Relaxed structures from a DFT study of Ir(cyclo[CCHCHCHCH]) adsorbed on Si-terminated IrSi(011) (axes b < a < c)

They can include metastable forms and reference structures, such as a clean host or a free molecule. Learned potentials proposed many of the starting structures, and made any amorphous part.

A slab (C5H4Ir49Si48), relaxed in rev-vdW-DF2 with the first 48 atoms held:
106
Lattice="13.176 0 0 -5.5698 11.9409 0 0 0 25" pbc="T T F"
Si 6.923 2.416 6
Si -0.296 2.818 6
Si 2.237 5.401 6
Si 8.194 5.803 6
Si -2.449 8.386 6
Si 3.507 8.788 6
Si 6.04 11.371 6
Si -1.179 11.774 6
Ir 0.398 0.6 6.788
Ir 4.62 2.107 6.788
Ir 8.888 3.585 6.788
Ir -0.066 5.092 6.788
Ir 4.201 6.571 6.788
Ir 8.423 8.078 6.788
Ir -0.485 9.556 6.788
Ir 3.737 11.063 6.788
Ir 6.696 0.194 7.05
Ir 10.963 1.672 7.05
Ir 2.009 3.179 7.05
Ir 6.277 4.657 7.05
Ir -2.677 6.164 7.05
Ir 1.59 7.643 7.05
Ir 5.812 9.15 7.05
Ir -3.096 10.628 7.05
Si 2.703 0.961 7.837
Si 8.66 1.364 7.837
Si 11.193 3.947 7.837
Si 3.973 4.349 7.837
Si 6.506 6.932 7.837
Si -0.713 7.334 7.837
Si 1.82 9.917 7.837
Si 7.777 10.319 7.837
Si 12.434 0.724 8.916
Si 5.215 1.126 8.916
Si 7.747 3.709 8.916
Si 0.528 4.111 8.916
Si 3.061 6.694 8.916
Si 9.018 7.096 8.916
Si -1.625 9.68 8.916
Si 4.331 10.082 8.916
Ir 10.131 0.415 9.704
Ir 1.222 1.894 9.704
Ir 5.444 3.401 9.704
Ir 9.712 4.879 9.704
Ir 0.758 6.386 9.704
Ir 5.025 7.864 9.704
Ir -3.929 9.371 9.704
Ir 0.339 10.849 9.704
Ir 7.523 1.509 9.915
Ir -1.378 2.975 9.917
Ir 7.116 5.964 9.913
Ir -1.848 7.477 9.912
Ir 2.425 8.929 9.902
Ir 6.649 10.461 9.944
Ir -2.255 11.929 9.916
Ir 2.867 4.514 9.951
Si 3.525 2.265 10.737
Si 9.501 2.654 10.736
Si -1.188 5.258 10.733
Si 2.604 11.238 10.71
Si -4.536 11.606 10.738
Si 4.861 5.63 10.762
Si 7.314 8.24 10.768
Si 0.104 8.645 10.76
Si 1.395 5.434 11.845
Si 3.897 8.074 11.779
Si 0.092 2.126 11.881
Si 6.124 2.476 11.895
Si 8.564 5.115 11.883
Si -3.236 8.463 11.9
Si -0.751 11.061 11.928
Si 5.247 11.447 11.856
Ir 1.586 7.769 12.516
Ir 6.84 0.234 12.606
Ir 10.96 1.828 12.58
Ir 2.148 3.239 12.572
Ir 6.252 4.836 12.636
Ir -2.547 6.246 12.572
Ir 5.901 9.22 12.601
Ir -3.083 10.783 12.597
Ir 3.305 10.289 12.727
Ir 4.194 1.322 12.797
Ir 8.357 2.87 12.79
Ir -0.512 4.316 12.798
Ir 3.587 5.847 12.756
Ir 7.977 7.297 12.823
Ir 7.482 11.818 12.778
Ir -0.969 8.863 12.858
Si 9.069 0.625 13.403
Si 1.849 1.038 13.414
Si 4.384 3.616 13.434
Si 10.325 4.029 13.411
Si -0.314 6.607 13.395
Si 8.178 9.581 13.415
Si 5.732 6.954 13.619
Si 1.04 9.969 13.728
Ir 3.831 8.094 14.384
C 2.009 9.308 15.298
H 1.21 7.21 15.559
H 3.635 10.843 15.636
C 2.011 7.921 15.736
C 3.28 9.826 15.778
C 3.209 7.62 16.466
C 4.004 8.815 16.489
H 3.436 6.676 16.954
H 4.956 8.954 16.996

A slab (C5H4Ir49Si48), relaxed in rev-vdW-DF2 with the first 48 atoms held:
106
Lattice="13.176 0 0 -5.5698 11.9409 0 0 0 25" pbc="T T F"
Si 6.923 2.416 6
Si -0.296 2.818 6
Si 2.237 5.401 6
Si 8.194 5.803 6
Si -2.449 8.386 6
Si 3.507 8.788 6
Si 6.04 11.371 6
Si -1.179 11.774 6
Ir 0.398 0.6 6.788
Ir 4.62 2.107 6.788
Ir 8.888 3.585 6.788
Ir -0.066 5.092 6.788
Ir 4.201 6.571 6.788
Ir 8.423 8.078 6.788
Ir -0.485 9.556 6.788
Ir 3.737 11.063 6.788
Ir 6.696 0.194 7.05
Ir 10.963 1.672 7.05
Ir 2.009 3.179 7.05
Ir 6.277 4.657 7.05
Ir -2.677 6.164 7.05
Ir 1.59 7.643 7.05
Ir 5.812 9.15 7.05
Ir -3.096 10.628 7.05
Si 2.703 0.961 7.837
Si 8.66 1.364 7.837
Si 11.193 3.947 7.837
Si 3.973 4.349 7.837
Si 6.506 6.932 7.837
Si -0.713 7.334 7.837
Si 1.82 9.917 7.837
Si 7.777 10.319 7.837
Si 12.434 0.724 8.916
Si 5.215 1.126 8.916
Si 7.747 3.709 8.916
Si 0.528 4.111 8.916
Si 3.061 6.694 8.916
Si 9.018 7.096 8.916
Si -1.625 9.68 8.916
Si 4.331 10.082 8.916
Ir 10.131 0.415 9.704
Ir 1.222 1.894 9.704
Ir 5.444 3.401 9.704
Ir 9.712 4.879 9.704
Ir 0.758 6.386 9.704
Ir 5.025 7.864 9.704
Ir -3.929 9.371 9.704
Ir 0.339 10.849 9.704
Ir 7.518 1.498 9.935
Ir -1.371 2.979 9.907
Ir 2.835 4.478 9.919
Ir 7.115 5.977 9.929
Ir -1.833 7.491 9.945
Ir 2.445 8.965 9.92
Ir 6.621 10.439 9.91
Ir -2.251 11.927 9.898
Si 9.506 2.657 10.729
Si -1.161 5.246 10.734
Si 0.195 8.614 10.718
Si -4.567 11.623 10.651
Si 3.495 2.268 10.783
Si 4.818 5.637 10.751
Si 7.278 8.245 10.807
Si 2.585 11.245 10.798
Si -3.334 8.41 11.849
Si -0.765 11.11 11.751
Si 0.15 2.102 11.922
Si 6.114 2.508 11.885
Si 8.572 5.149 11.9
Si 1.463 5.458 11.893
Si 3.923 8.116 11.9
Si 5.204 11.419 11.884
Ir -3.096 10.738 12.417
Ir 10.97 1.823 12.537
Ir 2.158 3.232 12.646
Ir 6.286 4.839 12.614
Ir -2.533 6.218 12.572
Ir 1.585 7.827 12.61
Ir -1.1 8.775 12.641
Ir 7.465 11.78 12.646
Ir 6.783 0.317 12.703
Ir 5.951 9.242 12.672
Ir 8.363 2.874 12.777
Ir -0.481 4.302 12.789
Ir 3.682 5.86 12.805
Ir 3.274 10.294 12.835
Ir 4.186 1.342 12.877
Ir 8.006 7.358 12.879
Si 9.071 0.644 13.427
Si 10.342 4.019 13.387
Si -0.281 6.595 13.4
Si 4.399 3.619 13.464
Si 5.643 7.027 13.452
Si 1.831 0.957 13.607
Si 8.212 9.685 13.67
Si 1.098 9.891 13.737
Ir -0.905 10.902 14.199
C -3.556 10.438 14.701
C -2.412 9.755 15.341
C -3.519 11.898 15.253
H -2.311 8.669 15.358
C 3.448 0.026 15.862
H 1.276 0.144 16.021
C -1.696 10.654 16.21
H 3.821 0.927 16.347
H -0.957 10.376 16.959

A slab (C5H4Ir49Si48), relaxed in rev-vdW-DF2 with the first 48 atoms held:
106
Lattice="13.176 0 0 -5.5698 11.9409 0 0 0 25" pbc="T T F"
Si 6.923 2.416 6
Si -0.296 2.818 6
Si 2.237 5.401 6
Si 8.194 5.803 6
Si -2.449 8.386 6
Si 3.507 8.788 6
Si 6.04 11.371 6
Si -1.179 11.774 6
Ir 0.398 0.6 6.788
Ir 4.62 2.107 6.788
Ir 8.888 3.585 6.788
Ir -0.066 5.092 6.788
Ir 4.201 6.571 6.788
Ir 8.423 8.078 6.788
Ir -0.485 9.556 6.788
Ir 3.737 11.063 6.788
Ir 6.696 0.194 7.05
Ir 10.963 1.672 7.05
Ir 2.009 3.179 7.05
Ir 6.277 4.657 7.05
Ir -2.677 6.164 7.05
Ir 1.59 7.643 7.05
Ir 5.812 9.15 7.05
Ir -3.096 10.628 7.05
Si 2.703 0.961 7.837
Si 8.66 1.364 7.837
Si 11.193 3.947 7.837
Si 3.973 4.349 7.837
Si 6.506 6.932 7.837
Si -0.713 7.334 7.837
Si 1.82 9.917 7.837
Si 7.777 10.319 7.837
Si 12.434 0.724 8.916
Si 5.215 1.126 8.916
Si 7.747 3.709 8.916
Si 0.528 4.111 8.916
Si 3.061 6.694 8.916
Si 9.018 7.096 8.916
Si -1.625 9.68 8.916
Si 4.331 10.082 8.916
Ir 10.131 0.415 9.704
Ir 1.222 1.894 9.704
Ir 5.444 3.401 9.704
Ir 9.712 4.879 9.704
Ir 0.758 6.386 9.704
Ir 5.025 7.864 9.704
Ir -3.929 9.371 9.704
Ir 0.339 10.849 9.704
Ir 7.532 1.514 9.922
Ir -1.372 2.991 9.931
Ir 2.838 4.488 9.917
Ir 7.114 5.964 9.91
Ir -1.848 7.477 9.918
Ir 2.448 8.988 9.95
Ir 6.632 10.441 9.927
Ir -2.265 11.932 9.911
Si 3.512 2.27 10.743
Si 4.824 5.636 10.74
Si 0.136 8.628 10.736
Si 9.528 2.642 10.759
Si -1.18 5.27 10.751
Si 7.311 8.237 10.765
Si 2.624 11.266 10.767
Si -4.57 11.609 10.769
Si 5.281 11.424 11.791
Si 0.12 2.135 11.879
Si 6.133 2.491 11.869
Si 8.616 5.169 11.881
Si 1.46 5.483 11.879
Si 3.961 8.084 11.866
Si -3.225 8.471 11.879
Si -0.772 11.094 11.879
Ir 6.863 0.261 12.613
Ir 11.015 1.811 12.573
Ir 2.168 3.273 12.595
Ir 6.309 4.841 12.575
Ir -2.519 6.259 12.619
Ir 1.616 7.816 12.576
Ir -3.073 10.822 12.588
Ir 4.207 1.346 12.803
Ir 8.362 2.895 12.788
Ir -0.478 4.333 12.796
Ir 3.699 5.866 12.802
Ir 8.003 7.34 12.834
Ir -0.995 8.853 12.794
Ir 5.952 9.247 12.764
Ir 3.352 10.221 12.752
Ir 7.526 11.844 12.929
Si 4.431 3.63 13.418
Si 10.363 4.013 13.393
Si -0.254 6.613 13.41
Si 0.993 9.998 13.412
Si 1.889 1.076 13.451
Si 5.67 7.006 13.477
Si 8.271 9.603 13.452
Si 8.719 0.862 13.893
Ir 5.184 11.494 14.268
C 9.379 0.468 15.644
H 11.025 2.034 15.77
C 10.717 1.003 15.923
H 3.083 10.27 15.889
C 3.893 10.989 15.988
C 5.224 10.679 16.409
C 5.998 11.887 16.373
H 12.615 0.044 16.648
H 5.584 9.697 16.706

A slab (C5H4Ir49Si48), relaxed in rev-vdW-DF2 with the first 48 atoms held:
106
Lattice="13.176 0 0 -5.5698 11.9409 0 0 0 25" pbc="T T F"
Si 6.923 2.416 6
Si -0.296 2.818 6
Si 2.237 5.401 6
Si 8.194 5.803 6
Si -2.449 8.386 6
Si 3.507 8.788 6
Si 6.04 11.371 6
Si -1.179 11.774 6
Ir 0.398 0.6 6.788
Ir 4.62 2.107 6.788
Ir 8.888 3.585 6.788
Ir -0.066 5.092 6.788
Ir 4.201 6.571 6.788
Ir 8.423 8.078 6.788
Ir -0.485 9.556 6.788
Ir 3.737 11.063 6.788
Ir 6.696 0.194 7.05
Ir 10.963 1.672 7.05
Ir 2.009 3.179 7.05
Ir 6.277 4.657 7.05
Ir -2.677 6.164 7.05
Ir 1.59 7.643 7.05
Ir 5.812 9.15 7.05
Ir -3.096 10.628 7.05
Si 2.703 0.961 7.837
Si 8.66 1.364 7.837
Si 11.193 3.947 7.837
Si 3.973 4.349 7.837
Si 6.506 6.932 7.837
Si -0.713 7.334 7.837
Si 1.82 9.917 7.837
Si 7.777 10.319 7.837
Si 12.434 0.724 8.916
Si 5.215 1.126 8.916
Si 7.747 3.709 8.916
Si 0.528 4.111 8.916
Si 3.061 6.694 8.916
Si 9.018 7.096 8.916
Si -1.625 9.68 8.916
Si 4.331 10.082 8.916
Ir 10.131 0.415 9.704
Ir 1.222 1.894 9.704
Ir 5.444 3.401 9.704
Ir 9.712 4.879 9.704
Ir 0.758 6.386 9.704
Ir 5.025 7.864 9.704
Ir -3.929 9.371 9.704
Ir 0.339 10.849 9.704
Ir 7.533 1.517 9.925
Ir -1.381 2.974 9.939
Ir 2.843 4.489 9.92
Ir 7.111 5.952 9.913
Ir -1.851 7.479 9.911
Ir 2.441 8.982 9.944
Ir 6.637 10.463 9.905
Ir -2.258 11.93 9.913
Si -1.175 5.262 10.734
Si 7.339 8.232 10.704
Si 0.121 8.63 10.729
Si -4.535 11.59 10.74
Si 3.518 2.269 10.75
Si 9.527 2.631 10.792
Si 4.841 5.609 10.765
Si 2.605 11.271 10.768
Si 3.928 7.996 11.847
Si 5.255 11.476 11.751
Si 0.115 2.127 11.891
Si 6.14 2.49 11.897
Si 8.584 5.101 11.886
Si 1.452 5.452 11.886
Si -3.281 8.471 11.912
Si -0.768 11.097 11.892
Ir 5.953 9.231 12.514
Ir 2.163 3.247 12.6
Ir 6.286 4.824 12.637
Ir -2.544 6.246 12.555
Ir 1.583 7.791 12.552
Ir -3.097 10.784 12.593
Ir 6.898 0.263 12.657
Ir 11.016 1.815 12.698
Ir 7.955 7.287 12.738
Ir 3.315 10.125 12.71
Ir 4.204 1.327 12.802
Ir 8.371 2.869 12.832
Ir -0.503 4.316 12.788
Ir 3.687 5.849 12.796
Ir -1.014 8.85 12.789
Ir 7.502 11.819 12.83
Si 1.863 1.026 13.448
Si 4.42 3.604 13.445
Si 10.349 4.034 13.431
Si -0.284 6.599 13.388
Si 0.988 9.979 13.418
Si 5.671 7.03 13.627
Si 8.231 9.526 13.636
Si 8.949 0.756 13.767
Ir 5.184 11.301 14.136
C 5.916 9.439 14.733
C 5.398 8.118 15.28
C 7.295 9.623 15.379
H 4.318 8.074 15.489
H 7.523 10.648 15.73
C 6.34 7.726 16.353
C 7.408 8.551 16.394
H 6.196 6.845 16.979
H 8.256 8.46 17.072

A slab (C5H4Ir49Si48), relaxed in rev-vdW-DF2 with the first 48 atoms held:
106
Lattice="13.176 0 0 -5.5698 11.9409 0 0 0 25" pbc="T T F"
Si 6.923 2.416 6
Si -0.296 2.818 6
Si 2.237 5.401 6
Si 8.194 5.803 6
Si -2.449 8.386 6
Si 3.507 8.788 6
Si 6.04 11.371 6
Si -1.179 11.774 6
Ir 0.398 0.6 6.788
Ir 4.62 2.107 6.788
Ir 8.888 3.585 6.788
Ir -0.066 5.092 6.788
Ir 4.201 6.571 6.788
Ir 8.423 8.078 6.788
Ir -0.485 9.556 6.788
Ir 3.737 11.063 6.788
Ir 6.696 0.194 7.05
Ir 10.963 1.672 7.05
Ir 2.009 3.179 7.05
Ir 6.277 4.657 7.05
Ir -2.677 6.164 7.05
Ir 1.59 7.643 7.05
Ir 5.812 9.15 7.05
Ir -3.096 10.628 7.05
Si 2.703 0.961 7.837
Si 8.66 1.364 7.837
Si 11.193 3.947 7.837
Si 3.973 4.349 7.837
Si 6.506 6.932 7.837
Si -0.713 7.334 7.837
Si 1.82 9.917 7.837
Si 7.777 10.319 7.837
Si 12.434 0.724 8.916
Si 5.215 1.126 8.916
Si 7.747 3.709 8.916
Si 0.528 4.111 8.916
Si 3.061 6.694 8.916
Si 9.018 7.096 8.916
Si -1.625 9.68 8.916
Si 4.331 10.082 8.916
Ir 10.131 0.415 9.704
Ir 1.222 1.894 9.704
Ir 5.444 3.401 9.704
Ir 9.712 4.879 9.704
Ir 0.758 6.386 9.704
Ir 5.025 7.864 9.704
Ir -3.929 9.371 9.704
Ir 0.339 10.849 9.704
Ir 7.521 1.495 9.922
Ir -1.374 2.978 9.923
Ir 2.838 4.478 9.924
Ir 7.106 5.957 9.906
Ir -1.854 7.47 9.908
Ir 2.437 8.95 9.856
Ir 6.644 10.463 9.918
Ir -2.254 11.936 9.915
Si 9.507 2.645 10.736
Si -1.169 5.258 10.738
Si 7.319 8.236 10.732
Si 0.09 8.666 10.676
Si 2.606 11.221 10.744
Si -4.547 11.609 10.73
Si 3.516 2.265 10.757
Si 4.782 5.635 10.788
Si 0.116 2.125 11.879
Si 6.128 2.469 11.886
Si 8.589 5.108 11.871
Si 1.525 5.439 11.886
Si 3.924 8.065 11.855
Si -3.212 8.454 11.877
Si -0.73 11.05 11.913
Si 5.246 11.435 11.877
Ir 1.602 7.756 12.257
Ir 6.259 4.84 12.531
Ir 6.846 0.254 12.642
Ir 10.974 1.823 12.597
Ir 2.17 3.253 12.616
Ir -2.524 6.23 12.58
Ir 5.965 9.222 12.575
Ir -3.057 10.795 12.569
Ir 4.202 1.324 12.82
Ir 8.365 2.861 12.785
Ir -0.473 4.32 12.781
Ir 8.014 7.301 12.794
Ir -0.971 8.8 12.807
Ir 3.297 10.25 12.765
Ir 7.497 11.819 12.788
Ir 3.716 5.895 13.264
Si 9.091 0.602 13.426
Si 1.863 1.029 13.435
Si 10.35 4.02 13.396
Si 5.731 7.027 13.447
Si 8.231 9.588 13.398
Si 4.414 3.621 13.461
Si -0.31 6.583 13.496
Si 0.95 10.045 13.685
Ir 1.067 7.989 14.814
C 2.765 6.522 15.001
H 3.854 8.462 15.443
H 1.154 5.017 15.461
C 1.625 5.968 15.707
C 3.046 7.779 15.7
C 1.208 6.854 16.766
C 2.102 7.972 16.777
H 0.395 6.672 17.463
H 2.098 8.795 17.486
